Relaxed structures from a DFT study of an O vacancy near the interface of Al2O3 on Al0.25Ga0.75N(0001)

They can include metastable forms and reference structures, such as a clean host or a free molecule. Learned potentials proposed many of the starting structures, and made any amorphous part.

A periodic cell (Al71Ga56H4N75O78, charge +1, net moment 1 μB), relaxed in r2SCAN:
284
Lattice="11.4785 0 0 -0.4415 11.47 0 -0.3357 -0.4538 23.5157" pbc="T T T"
N 3.499 0.887 0.027
N 5.59 3.173 0.026
N 2.549 3.98 0.096
N 10.97 4.782 0.134
N 7.87 5.488 0.07
N 0.809 10.074 0.073
N 0.367 1.671 0.201
N 8.747 2.391 0.164
N 4.721 6.287 0.195
N 6.931 8.589 0.177
N 3.96 9.332 0.24
N 6.547 0.162 0.311
N 1.749 7.071 0.271
N 10.055 7.831 0.324
N 9.123 10.913 0.322
Al 5.191 1.452 0.736
Ga 2.181 2.176 0.739
Ga 7.375 3.716 0.698
Ga 10.493 2.994 0.772
Ga 4.331 4.465 0.765
Ga 1.245 5.245 0.807
Ga 9.589 5.994 0.826
Ga 6.554 6.758 0.777
Al 3.499 7.572 0.839
Ga 2.572 10.609 0.77
Ga 10.962 11.327 0.812
Al 8.296 0.71 0.885
Ga 0.364 8.335 0.863
Ga 8.678 9.083 0.898
Al 5.677 9.832 0.857
N 5.177 1.389 2.667
N 2.158 2.163 2.701
N 10.523 2.962 2.714
N 7.402 3.719 2.684
N 4.321 4.483 2.716
N 6.529 6.792 2.729
N 3.404 7.556 2.724
N 5.666 9.887 2.74
N 2.558 10.663 2.72
N 10.953 11.364 2.75
N 8.245 0.676 2.759
N 1.251 5.295 2.754
N 9.62 6.006 2.77
N 0.4 8.297 2.796
N 8.73 9.083 2.811
Al 6.508 0.177 3.34
Al 3.449 0.926 3.338
Ga 5.643 3.189 3.322
Ga 2.556 3.97 3.348
Ga 4.757 6.279 3.348
Ga 3.876 9.357 3.348
Ga 0.37 1.688 3.361
Ga 8.739 2.467 3.357
Ga 10.96 4.74 3.385
Ga 7.836 5.497 3.359
Al 1.692 7.038 3.376
Ga 10.074 7.801 3.386
Ga 6.956 8.573 3.403
Ga 0.813 10.107 3.397
Ga 9.167 10.883 3.394
N 6.521 0.173 5.237
N 3.408 0.891 5.25
N 0.316 1.715 5.313
N 8.784 2.471 5.311
N 5.646 3.209 5.274
N 2.547 3.97 5.295
N 10.932 4.7 5.34
N 7.812 5.539 5.309
N 4.797 6.309 5.303
N 1.669 7.029 5.271
N 10.037 7.833 5.332
N 3.842 9.38 5.295
N 0.829 10.12 5.339
N 9.174 10.832 5.343
N 6.99 8.556 5.352
Ga 8.286 0.674 5.921
Ga 5.178 1.425 5.9
Ga 2.101 2.185 5.943
Al 10.506 2.952 5.945
Ga 7.415 3.728 5.915
Ga 4.322 4.502 5.888
Ga 1.226 5.25 5.949
Ga 9.607 6.02 5.916
Al 6.53 6.8 5.906
Ga 3.433 7.575 5.915
Ga 0.35 8.32 5.934
Al 8.735 9.079 5.927
Ga 5.635 9.862 5.912
Al 2.554 10.626 5.921
Ga -0.087 -0.09 5.957
N 5.161 1.443 7.849
N 4.269 4.492 7.828
N 6.53 6.802 7.794
N 8.752 9.091 7.821
N 2.57 10.602 7.82
N -0.057 -0.057 7.913
N 8.284 0.701 7.877
N 2.059 2.224 7.92
N 10.495 2.899 7.854
N 7.435 3.696 7.866
N 1.251 5.223 7.923
N 9.616 6.009 7.857
N 3.434 7.619 7.868
N 0.348 8.312 7.881
N 5.584 9.871 7.86
Ga 5.625 3.234 8.437
Ga 4.757 6.293 8.415
Ga 6.961 8.612 8.432
Ga 6.502 0.188 8.495
Ga 3.398 0.916 8.501
Al 0.328 1.683 8.53
Al 8.743 2.444 8.454
Al 2.572 3.967 8.471
Ga 10.904 4.716 8.493
Ga 7.839 5.519 8.46
Ga 1.678 7.051 8.501
Ga 10.058 7.789 8.499
Al 3.856 9.375 8.469
Ga 0.811 10.091 8.528
Ga 9.194 10.879 8.487
N 8.761 2.463 10.338
N 4.761 6.271 10.338
N 5.592 3.271 10.377
N 2.644 3.981 10.383
N 7.807 5.532 10.41
N 10.06 7.757 10.448
N 6.934 8.69 10.367
N 3.852 9.414 10.371
N 9.21 10.879 10.431
N 6.456 0.201 10.458
N 3.368 0.887 10.472
N 0.295 1.679 10.482
N 10.867 4.694 10.465
N 1.687 7.03 10.478
N 0.854 10.046 10.495
Ga 7.394 3.714 10.91
Ga 1.224 5.202 10.87
Ga 6.5 6.859 10.947
Ga 5.122 1.511 11.023
Ga 2.083 2.224 11.032
Al 10.442 2.926 11.016
Al 4.369 4.557 10.991
Ga 3.488 7.595 10.966
Ga 8.743 9.104 10.981
Al 5.597 9.902 10.977
Ga 8.276 0.678 11.051
Ga 0.336 8.262 11.137
Al 2.551 10.604 11.111
Ga -0.067 -0.189 11.163
Ga 9.534 6.007 11.162
H 8.318 0.676 12.582
O 7.313 3.378 12.75
O 1.129 4.998 12.706
O 6.583 7.324 12.72
O 5.351 9.892 12.723
O 4.73 2.015 12.849
O 10.385 2.979 12.845
O 4.692 4.743 12.772
O 3.855 7.477 12.776
O 9.046 8.964 12.808
O 2.596 10.82 12.923
O 1.877 2.417 12.954
O 8.986 6.109 12.998
O 0.227 7.891 13.046
O -0.249 10.694 12.962
Al 8.141 7.65 13.54
Al 5.67 3.383 13.631
Al 0.517 3.532 13.575
Al 8.739 2.861 13.732
Al 5.316 8.269 13.684
Al 3.963 6.036 13.801
Al 0.822 6.383 13.771
Al 4.184 10.701 13.81
Al 10.549 9.192 13.921
Al 3.309 2.146 13.976
Al 1.113 11.171 14.166
O 8.617 1.28 14.588
O -0.39 5.447 14.624
O 2.385 6.158 14.659
O 5.457 0.407 14.833
Al 9.312 5.712 14.78
O 6.942 8.551 14.75
O 0.337 0.86 14.902
O 4.127 3.472 14.893
O 5.086 6.759 14.917
O 4.237 9.285 14.85
O 9.026 3.953 15.046
O 9.553 7.616 14.979
O 2.987 0.75 15.063
O 6.67 2.913 15.089
O 0.736 9.699 15.142
O 9.443 10.19 15.1
Al 10.088 0.441 15.184
O 0.821 3.414 15.308
Al 6.977 1.091 15.425
O 7.509 5.84 15.546
Al 7.97 9.547 15.834
Al 6.492 7.226 16.004
Al 7.491 4.126 16.18
Al 0.449 1.991 16.333
Al -0.128 4.776 16.311
Al 4.422 0.76 16.384
Al 2.346 6.34 16.427
O 7.227 11.024 16.394
Al 4.019 9.008 16.535
Al 4.313 3.813 16.629
O 10.274 1.303 16.7
O 2.499 8.094 16.724
O 9.739 5.706 16.825
Al 0.985 9.123 16.775
O 0.748 6.121 16.941
Al 9.625 7.49 16.884
O 6.087 1.343 17.044
O 7.968 8.187 16.987
O 5.915 4.38 17.244
O 5.296 7.933 17.22
O 3.728 2.246 17.285
O 3.258 5.104 17.312
O 10.804 8.772 17.296
O 3.919 10.635 17.286
O -0.135 3.373 17.504
O 8.505 3.696 17.66
Al 7.133 0.306 17.924
Al 9.614 2.367 17.929
O 1.581 9.769 18.391
Al 9.089 5.255 18.541
O 8.492 1.097 18.633
O 9.72 7.142 18.875
Al 5.074 7.567 18.944
Al 5.948 4.565 19.049
Al 10.255 9.154 18.98
Al 3.507 2.287 19.07
O 5.873 10.713 19.079
Al 1.524 -0.191 19.207
O 2.149 3.507 19.224
Al 2.925 5.211 19.229
O 8.681 10.023 19.218
Al 4.046 10.54 19.178
O -0.628 10.903 19.156
Al 0.289 3.375 19.32
O 4.668 5.895 19.307
O 3.741 8.701 19.274
O 3.277 0.511 19.358
O 10.616 2.022 19.422
O 10.666 4.84 19.423
O 1.691 6.53 19.384
Al 1.95 8.323 19.544
Al 9.846 0.368 19.551
O 4.958 3.173 19.608
O 7.564 5.133 19.577
Al -0.183 6.556 19.677
Al 7.093 9.615 19.714
O 6.502 8.013 19.797
O 0.125 8.408 19.961
O 1.573 -0.384 21.064
O 3.936 10.546 21.146
O 0.548 3.533 21.197
O 3.076 5 21.152
O 9.332 0.521 21.285
O 6.758 1.947 21.258
O 3.415 2.164 21.318
O 10.806 6.255 21.441
O 2.05 8.559 21.358
Al 5.319 2.857 21.506
O 8.961 3.754 21.467
O 5.832 4.687 21.456
Al 7.621 5.05 21.53
O 7.225 9.686 21.487
Al 3.157 0.352 21.622
O 8.022 6.844 21.603
O 4.827 7.555 21.586
O 10.021 9.177 21.617
Al 2.244 3.537 21.733
Al 0.467 9.464 21.659
Al 8.376 2.023 21.792
Al 10.606 4.449 21.758
Al 4.483 5.805 21.846
Al 6.63 7.993 21.751
Al 3.675 8.918 21.891
Al 9.633 7.44 22.015
Al 8.75 10.385 22.021
H 0.017 1.196 22.695
H 6.254 -0.3 22.801
H 1.375 6.641 22.767

A periodic cell (Al71Ga56H4N75O78, charge +2), relaxed in HSE06:
284
Lattice="11.4785 0 0 -0.4415 11.47 0 -0.3357 -0.4538 23.5157" pbc="T T T"
N 5.589 3.163 0.021
N 3.501 0.877 0.069
N 2.55 3.963 0.094
N 7.874 5.478 0.076
N 0.816 10.045 0.121
N 0.374 1.657 0.224
N 8.755 2.382 0.177
N 10.977 4.768 0.164
N 4.725 6.278 0.193
N 6.938 8.586 0.18
N 3.969 9.33 0.24
N 6.552 0.158 0.321
N 1.752 7.057 0.289
N 10.058 7.816 0.336
N 9.132 10.907 0.326
Ga 7.38 3.707 0.708
Al 5.2 1.445 0.758
Ga 2.18 2.171 0.769
Ga 10.499 2.979 0.799
Ga 4.331 4.459 0.767
Ga 1.256 5.234 0.827
Ga 9.589 5.984 0.845
Ga 6.557 6.755 0.78
Al 3.505 7.565 0.847
Ga 2.581 10.59 0.803
Ga 10.966 11.315 0.836
Al 8.303 0.7 0.899
Ga 0.365 8.309 0.898
Ga 8.683 9.078 0.906
Al 5.685 9.827 0.868
N 5.18 1.388 2.679
N 2.16 2.16 2.719
N 10.525 2.957 2.733
N 7.402 3.715 2.688
N 4.322 4.479 2.715
N 6.53 6.789 2.729
N 3.408 7.554 2.73
N 5.668 9.882 2.747
N 2.562 10.656 2.74
N 8.25 0.67 2.768
N 1.256 5.288 2.767
N 9.62 6 2.782
N 0.4 8.287 2.82
N 8.733 9.078 2.817
N 10.956 11.357 2.767
Al 6.511 0.172 3.348
Ga 5.644 3.188 3.331
Al 3.452 0.922 3.353
Ga 0.371 1.682 3.379
Ga 8.738 2.464 3.367
Ga 2.562 3.967 3.364
Ga 10.961 4.737 3.398
Ga 7.834 5.495 3.366
Ga 4.761 6.276 3.352
Al 1.697 7.032 3.39
Ga 10.071 7.796 3.402
Ga 6.96 8.569 3.409
Ga 3.881 9.353 3.362
Ga 0.815 10.101 3.414
Ga 9.169 10.876 3.406
N 6.521 0.174 5.242
N 3.408 0.892 5.261
N 0.316 1.716 5.325
N 8.781 2.473 5.317
N 5.644 3.212 5.279
N 2.549 3.972 5.306
N 10.931 4.703 5.349
N 7.81 5.54 5.312
N 4.796 6.309 5.305
N 1.671 7.03 5.283
N 10.037 7.834 5.343
N 3.844 9.38 5.304
N 6.989 8.557 5.356
N 0.829 10.121 5.351
N 9.174 10.833 5.351
Ga 8.286 0.675 5.923
Ga 5.179 1.427 5.902
Al 10.503 2.954 5.947
Ga 7.412 3.731 5.918
Ga 4.323 4.505 5.895
Ga 9.603 6.023 5.921
Al 6.529 6.802 5.91
Ga 3.435 7.577 5.922
Ga 0.351 8.323 5.94
Al 8.734 9.081 5.934
Ga 5.634 9.864 5.916
Al 2.555 10.626 5.927
Ga -0.087 -0.088 5.965
Ga 2.101 2.188 5.951
Ga 1.226 5.251 5.954
N 4.266 4.5 7.833
N 6.525 6.808 7.797
N 8.748 9.1 7.827
N 2.567 10.607 7.825
N -0.058 -0.05 7.918
N 8.28 0.706 7.877
N 5.16 1.45 7.85
N 2.058 2.231 7.927
N 10.49 2.906 7.856
N 7.427 3.705 7.867
N 1.246 5.232 7.928
N 9.61 6.017 7.859
N 3.433 7.624 7.874
N 0.346 8.322 7.887
N 5.581 9.878 7.862
Al 8.734 2.452 8.442
Ga 5.619 3.24 8.437
Ga 4.754 6.298 8.418
Ga 6.956 8.618 8.428
Ga 6.498 0.194 8.491
Ga 3.399 0.92 8.495
Al 0.325 1.692 8.525
Al 2.568 3.978 8.47
Ga 10.898 4.723 8.484
Ga 7.835 5.527 8.457
Ga 1.676 7.062 8.498
Ga 10.055 7.797 8.495
Al 3.854 9.382 8.468
Ga 0.81 10.101 8.53
Ga 9.192 10.891 8.484
N 8.745 2.478 10.325
N 4.756 6.28 10.345
N 5.583 3.282 10.379
N 2.633 3.998 10.386
N 7.798 5.545 10.407
N 10.055 7.772 10.446
N 6.931 8.7 10.364
N 3.845 9.424 10.372
N 9.21 10.895 10.429
N 6.454 0.21 10.454
N 3.37 0.896 10.467
N 0.292 1.694 10.48
N 10.855 4.709 10.453
N 1.681 7.047 10.476
N 0.85 10.064 10.503
Ga 1.21 5.223 10.849
Ga 7.384 3.729 10.902
Ga 6.495 6.873 10.943
Ga 8.272 0.692 11.034
Ga 5.123 1.519 11.013
Ga 2.087 2.231 11.001
Al 10.425 2.94 10.981
Al 4.361 4.566 10.992
Ga 3.483 7.606 10.959
Ga 8.738 9.12 10.965
Al 5.592 9.913 10.966
Ga 9.523 6.024 11.149
Ga 0.331 8.279 11.126
Al 2.55 10.619 11.11
Ga -0.069 -0.17 11.158
H 8.317 0.716 12.57
O 7.303 3.406 12.746
O 1.066 5.038 12.691
O 6.573 7.348 12.717
O 5.345 9.906 12.715
O 4.743 2.013 12.847
O 10.374 2.991 12.816
O 4.668 4.74 12.787
O 3.848 7.492 12.772
O 9.037 9 12.797
O 1.9 2.425 12.938
O 2.596 10.854 12.931
O 8.97 6.151 12.989
O 0.226 7.941 13.045
O -0.252 10.737 12.982
Al 0.531 3.521 13.454
Al 8.127 7.692 13.526
Al 5.666 3.387 13.63
Al 8.725 2.892 13.719
Al 5.306 8.285 13.673
Al 3.961 6.057 13.792
Al 0.815 6.425 13.763
Al 4.186 10.711 13.799
Al 10.537 9.225 13.892
Al 3.329 2.128 13.967
Al 1.116 11.185 14.182
O 8.604 1.301 14.563
O 2.381 6.153 14.646
O -0.423 5.643 14.683
O 5.435 0.422 14.839
Al 9.28 5.761 14.759
O 6.922 8.57 14.75
O 4.241 9.303 14.845
O 0.318 0.907 14.908
O 4.139 3.429 14.92
O 5.075 6.778 14.915
O 9.038 3.992 15.03
O 9.468 7.669 14.986
O 2.957 0.768 15.087
O 6.687 2.926 15.085
O 9.446 10.206 15.095
Al 10.053 0.446 15.155
O 0.737 3.546 15.188
O 0.742 9.736 15.178
Al 6.967 1.105 15.414
O 7.496 5.853 15.581
Al 7.971 9.551 15.814
Al 6.477 7.246 15.996
Al 0.243 2.19 16.128
Al 7.491 4.139 16.183
Al -0.15 4.894 16.304
Al 4.415 0.758 16.389
Al 2.37 6.324 16.416
O 7.244 11.045 16.372
Al 4.028 9.003 16.522
O 10.227 1.375 16.648
Al 4.317 3.773 16.656
O 2.525 8.079 16.697
Al 0.991 9.058 16.77
O 9.727 5.746 16.855
Al 9.586 7.522 16.877
O 6.084 1.339 17.041
O 0.78 6.168 16.979
O 7.947 8.233 17.009
O 5.293 7.931 17.227
O 3.707 2.214 17.33
O 5.916 4.341 17.27
O 3.257 5.076 17.316
O 10.801 8.766 17.297
O 3.915 10.626 17.293
O -0.053 3.399 17.45
O 8.521 3.709 17.653
Al 7.134 0.298 17.91
Al 9.576 2.361 17.942
O 1.596 9.674 18.412
Al 9.079 5.272 18.547
O 8.506 1.071 18.632
O 9.717 7.174 18.906
Al 5.09 7.556 18.952
Al 10.271 9.124 18.986
Al 3.498 2.262 19.131
Al 5.948 4.548 19.074
O 5.881 10.7 19.069
O -0.568 10.945 19.086
O 2.136 3.474 19.225
Al 2.933 5.181 19.23
Al 4.038 10.513 19.165
O 3.135 0.478 19.287
Al 0.284 3.414 19.307
O 4.672 5.883 19.307
O 3.751 8.677 19.3
O 8.735 10.036 19.265
O 10.657 2.021 19.358
O 10.665 4.851 19.371
O 1.686 6.487 19.419
Al 1.123 11.059 19.38
Al 9.877 0.364 19.551
O 4.956 3.149 19.638
O 7.569 5.122 19.583
Al 1.971 8.255 19.579
Al -0.193 6.547 19.686
Al 7.121 9.616 19.714
O 6.514 8.021 19.8
O 0.138 8.403 19.99
O 3.1 4.957 21.146
O 3.895 10.553 21.119
O 0.538 3.547 21.185
O 1.124 11.012 21.164
O 9.375 0.527 21.285
O 6.786 1.947 21.262
O 3.373 2.107 21.283
O 10.791 6.23 21.441
O 2.062 8.511 21.384
Al 5.352 2.854 21.524
O 8.979 3.746 21.476
O 5.846 4.679 21.45
Al 7.632 5.043 21.547
O 7.245 9.687 21.485
O 8.02 6.836 21.61
O 4.839 7.546 21.586
O 10.038 9.158 21.645
Al 3.142 0.329 21.706
Al 2.236 3.518 21.733
Al 0.471 9.384 21.739
Al 8.395 2.017 21.814
Al 10.61 4.438 21.808
Al 4.492 5.793 21.846
Al 6.64 7.995 21.757
Al 3.687 8.907 21.892
Al 9.628 7.421 22.031
Al 8.77 10.383 22.025
H 0.016 1.182 22.722
H 6.267 -0.301 22.814
H 1.381 6.628 22.787

A periodic cell (Al71Ga56H4N75O78, charge +2), relaxed in HSE06:
284
Lattice="11.4785 0 0 -0.4415 11.47 0 -0.3357 -0.4538 23.5157" pbc="T T T"
N 5.607 3.188 0.022
N 3.516 0.902 0.076
N 2.565 3.987 0.099
N 10.988 4.797 0.15
N 7.889 5.501 0.084
N 0.83 10.066 0.123
N 0.386 1.68 0.222
N 8.771 2.402 0.176
N 4.741 6.301 0.2
N 6.952 8.607 0.186
N 3.983 9.353 0.245
N 6.563 0.179 0.326
N 1.764 7.081 0.295
N 9.142 10.937 0.316
N 10.065 7.844 0.355
Ga 7.399 3.73 0.71
Al 5.213 1.468 0.761
Ga 2.191 2.195 0.769
Ga 10.514 3.009 0.79
Ga 4.343 4.482 0.769
Ga 1.262 5.256 0.822
Ga 9.605 6.005 0.845
Ga 6.573 6.776 0.786
Al 3.516 7.587 0.849
Ga 2.591 10.611 0.804
Ga 10.976 11.336 0.831
Al 8.315 0.723 0.898
Ga 0.376 8.333 0.902
Ga 8.693 9.109 0.909
Al 5.698 9.847 0.872
N 5.185 1.407 2.681
N 2.163 2.178 2.721
N 10.53 2.976 2.729
N 7.407 3.731 2.691
N 4.328 4.495 2.719
N 6.535 6.807 2.736
N 3.413 7.572 2.732
N 2.566 10.675 2.743
N 8.254 0.688 2.771
N 1.259 5.305 2.766
N 9.625 6.017 2.786
N 0.404 8.307 2.825
N 8.735 9.1 2.822
N 5.672 9.9 2.752
N 10.959 11.375 2.767
Al 6.514 0.19 3.349
Ga 5.649 3.205 3.333
Al 3.455 0.94 3.353
Ga 0.373 1.7 3.376
Ga 8.745 2.481 3.366
Ga 2.564 3.984 3.362
Ga 10.966 4.754 3.398
Ga 7.84 5.511 3.367
Ga 4.764 6.292 3.352
Al 1.699 7.048 3.388
Ga 10.073 7.813 3.4
Ga 6.962 8.587 3.413
Ga 3.885 9.37 3.362
Ga 0.818 10.121 3.415
Ga 9.172 10.895 3.41
N 6.516 0.187 5.246
N 3.406 0.907 5.263
N 0.31 1.727 5.325
N 8.778 2.485 5.32
N 5.641 3.222 5.282
N 2.543 3.983 5.306
N 7.806 5.551 5.316
N 4.789 6.32 5.307
N 1.667 7.042 5.281
N 10.03 7.846 5.343
N 3.84 9.394 5.305
N 10.927 4.714 5.351
N 6.982 8.569 5.362
N 0.825 10.136 5.355
N 9.167 10.845 5.358
Ga 8.277 0.688 5.925
Ga 5.174 1.438 5.908
Ga 2.094 2.199 5.949
Al 10.499 2.965 5.949
Ga 7.408 3.742 5.919
Ga 4.318 4.514 5.892
Ga 9.599 6.034 5.922
Al 6.522 6.811 5.909
Ga 3.428 7.591 5.918
Ga 0.344 8.333 5.933
Al 8.727 9.089 5.935
Ga 5.628 9.879 5.919
Al 2.554 10.641 5.926
Ga 11.384 -0.076 5.965
Ga 1.221 5.263 5.953
N 4.254 4.502 7.829
N 6.508 6.809 7.798
N 8.73 9.098 7.832
N 2.563 10.622 7.826
N -0.078 -0.048 7.924
N 8.261 0.714 7.884
N 5.148 1.457 7.861
N 2.042 2.234 7.926
N 10.48 2.911 7.86
N 7.416 3.709 7.87
N 1.235 5.243 7.927
N 9.6 6.023 7.863
N 3.418 7.638 7.871
N 0.331 8.328 7.88
N 5.568 9.891 7.87
Al 8.724 2.459 8.447
Ga 5.607 3.247 8.442
Ga 4.728 6.302 8.406
Ga 6.932 8.619 8.421
Ga 6.483 0.205 8.511
Ga 3.385 0.937 8.506
Al 0.312 1.695 8.529
Al 2.553 3.982 8.465
Ga 10.889 4.728 8.486
Ga 7.823 5.529 8.455
Ga 1.662 7.074 8.498
Ga 10.046 7.801 8.498
Al 3.842 9.39 8.473
Ga 0.806 10.104 8.505
Ga 9.164 10.89 8.474
N 8.733 2.48 10.33
N 4.712 6.279 10.329
N 5.567 3.284 10.385
N 2.612 4 10.369
N 7.78 5.544 10.406
N 6.882 8.686 10.359
N 3.828 9.43 10.387
N 9.155 10.872 10.427
N 6.433 0.219 10.492
N 3.347 0.916 10.487
N 0.267 1.673 10.491
N 10.847 4.706 10.457
N 1.657 7.066 10.473
N 10.04 7.772 10.457
N 0.855 10.064 10.471
Ga 1.203 5.236 10.843
Ga 7.369 3.728 10.914
Ga 6.448 6.854 10.91
Ga 8.682 9.088 10.945
Ga 8.257 0.706 11.044
Ga 5.092 1.539 11.048
Ga 2.053 2.256 11.042
Al 10.415 2.939 11
Al 4.332 4.566 10.982
Ga 3.456 7.603 10.975
Al 5.57 9.913 10.984
Al 2.538 10.637 11.083
Ga -0.554 11.255 11.079
Ga 9.51 6.009 11.151
Ga 0.31 8.291 11.151
H 8.363 0.776 12.592
O 1.114 5.073 12.673
O 6.452 7.252 12.7
O 5.314 9.899 12.741
O 10.338 3.019 12.82
O 7.279 3.364 12.752
O 4.658 4.74 12.762
O 3.79 7.479 12.797
O 8.842 8.858 12.775
O -0.344 10.338 12.81
O 4.676 2.038 12.893
O 1.876 2.553 12.933
O 8.929 6.06 12.999
O 2.542 10.877 12.97
O 0.159 7.842 13.08
Al 0.444 3.648 13.529
Al 7.988 7.519 13.508
Al 5.648 3.402 13.638
Al 8.71 2.835 13.723
Al 5.257 8.242 13.696
Al 3.939 6.017 13.804
Al 0.809 6.379 13.808
Al 10.303 8.99 13.814
Al 4.153 10.678 13.826
Al 0.945 10.917 13.917
Al 3.256 2.277 14.02
O 0.252 0.789 14.342
O -0.412 5.356 14.581
O 8.621 1.283 14.685
O 2.373 6.144 14.666
O 6.911 8.48 14.731
Al 9.293 5.685 14.786
O 5.218 0.476 14.898
O 4.142 3.566 14.936
O 5.045 6.746 14.94
O 4.242 9.288 14.876
O 8.999 3.93 15.031
O 9.559 7.587 14.957
O 9.431 10.159 15.033
Al 10.135 0.413 15.093
O 6.641 2.88 15.085
O 0.84 3.399 15.237
O 0.96 9.867 15.28
Al 6.894 1.071 15.416
O 2.65 1.178 15.363
O 7.489 5.808 15.534
Al 0.895 1.727 15.7
Al 7.957 9.501 15.773
Al 6.478 7.193 16.012
Al 7.513 4.07 16.188
Al -0.103 4.748 16.299
O 7.113 10.945 16.279
Al 2.36 6.347 16.429
Al 4.397 0.839 16.522
O 10.814 1.233 16.534
Al 4.041 9.019 16.566
Al 4.339 3.854 16.683
O 9.719 5.695 16.831
O 0.727 6.171 16.828
O 2.548 8.079 16.762
Al 1.047 9.115 16.813
Al 9.658 7.483 16.918
O 7.994 8.183 16.957
O 6.119 1.321 17.067
O 5.322 7.941 17.236
O 5.957 4.366 17.287
O 3.258 5.127 17.345
O 10.847 8.798 17.265
O 3.913 10.657 17.322
O 3.788 2.311 17.418
O -0.125 3.497 17.543
O 8.603 3.557 17.602
Al 9.926 2.311 17.713
Al 7.225 0.265 17.855
O 8.741 0.978 18.309
Al 9.117 5.085 18.499
O 1.64 9.707 18.451
O 9.793 7.23 18.86
Al 5.116 7.571 18.963
Al 10.306 9.134 18.967
Al 5.975 4.564 19.095
O 5.938 10.733 19.065
O -0.538 10.918 19.104
Al 3.516 2.311 19.207
Al 2.94 5.217 19.247
Al 4.077 10.543 19.191
O 3.159 0.518 19.296
O 10.75 1.984 19.341
Al 0.292 3.436 19.32
O 2.157 3.522 19.261
O 4.695 5.9 19.321
O 3.787 8.701 19.314
O 8.756 10.026 19.265
Al 1.585 -0.371 19.397
O 1.675 6.514 19.378
Al 9.923 0.378 19.501
O 10.636 4.871 19.497
O 7.619 5.087 19.555
Al 1.992 8.279 19.589
O 4.989 3.182 19.688
Al -0.203 6.582 19.713
Al 7.15 9.624 19.722
O 6.541 8.03 19.806
O 0.165 8.436 20.016
O 3.923 10.584 21.127
O 9.356 0.55 21.229
O 0.553 3.562 21.205
O 3.109 5.005 21.162
O 1.15 11.038 21.179
O 6.811 1.963 21.258
O 3.378 2.135 21.286
O 2.092 8.527 21.391
Al 5.393 2.888 21.538
O 8.99 3.765 21.492
O 5.88 4.72 21.456
Al 7.665 5.063 21.548
O 10.827 6.292 21.479
O 7.256 9.704 21.493
O 8.046 6.854 21.607
O 4.863 7.572 21.595
Al 3.159 0.356 21.714
Al 2.247 3.552 21.736
O 10.05 9.187 21.664
Al 0.486 9.402 21.733
Al 8.417 2.039 21.811
Al 10.623 4.481 21.772
Al 6.661 8.011 21.764
Al 4.514 5.822 21.854
Al 3.711 8.932 21.897
Al 8.782 10.416 22.008
Al 9.642 7.46 22.052
H 0.036 1.21 22.719
H 6.279 -0.281 22.819
H 1.387 6.655 22.793
